Trigonal MgPt3In2 from first principles

MgPt3In2 was modelled from MgRh3In2 (P-3m1; itself a constructed crystal) by replacing Rh by Pt.

Method
We optimised the atoms and lattice with plane-wave r2SCAN in our DFT code, keeping the symmetry. For comparison we relaxed it with PBEsol (our DFT code).

Computing times, on virtual CPUs of a shared AMD EPYC server
Method | k-points | One run
r2SCAN (our DFT code) | 10×10×7 | 48 s on 1 CPU
PBEsol (our DFT code) | 10×10×7 | 35 s on 1 CPU
r2SCAN+SOC (our DFT code) | 10×10×7 | 78 s on 4 CPUs
rMS-RPBEl (VASP) | 10×10×7 | not given
HSE06 (our DFT code) | 8×8×6 | 40 s on 6 CPUs
One run is the wall time to compute the 6-atom cell from scratch, at fixed geometry with those k-points, plus any analysis of its bands, orbitals and charges, which differs between methods.

The plasma energy is the unscreened one, from the bands' slopes on the Fermi surface, which was sampled on a fine grid of its own, and not on the k-mesh. It is not the plasmon's energy, which is shifted by transitions between bands. Among metals that have been measured, Drude fits to optical data mostly come within 10% of such values for simple and noble metals. They are up to about 40% lower for transition metals and their compounds, and lower still for strongly correlated ones. The mean over directions is a root mean square. Spin-orbit coupling can matter with Pt: in tests on metals with 5d elements, it lowered the plasma energy by 5% typically and 17% at most. The product ρλ of resistivity and mean free path follows from the Fermi surface alone, which was sampled on a fine grid of its own, and not on the k-mesh. It assumes one mean free path λ for all electrons, and gives neither ρ nor λ by itself. The smaller it is, the less resistivity a thin film's or wire's surfaces add. As a guide to real films it is rough: among metals that have been measured, fits to resistivity against thickness match it for some, and are larger for most, at times tenfold. The mean over directions is a harmonic one. Spin-orbit coupling can matter with Pt: in tests on W and Pt, it raised ρλ by 10 to 25%.

Structure
The crystal is trigonal (P-3m1). Its primitive cell in extended XYZ format, in Å:
6
Lattice="4.5913 0 0 -2.2956 3.9761 0 0 0 5.6057" pbc="T T T"
Mg 0 0 0
Pt 0 0 2.803
Pt 0 2.651 0.988
Pt 2.296 1.325 4.618
In 0 2.651 3.814
In 2.296 1.325 1.792

Properties
Property | r2SCAN | PBEsol
Formation energy (eV/atom) | −0.641 | −0.559
Volume per atom (Å³) | 17.06 | 16.83
Drude plasma energy (mean over directions), in eV | 7.70 | 7.51
Resistivity times mean free path, ρλ (mean over directions), in 10⁻¹⁶ Ω m² | 8.8 | 8.7

It has no band gap in r2SCAN. It has none in HSE06 either.

Stability
At 0 K, PBEsol finds an imaginary vibration in a supercell of 192 atoms, which may only come from too few k-points.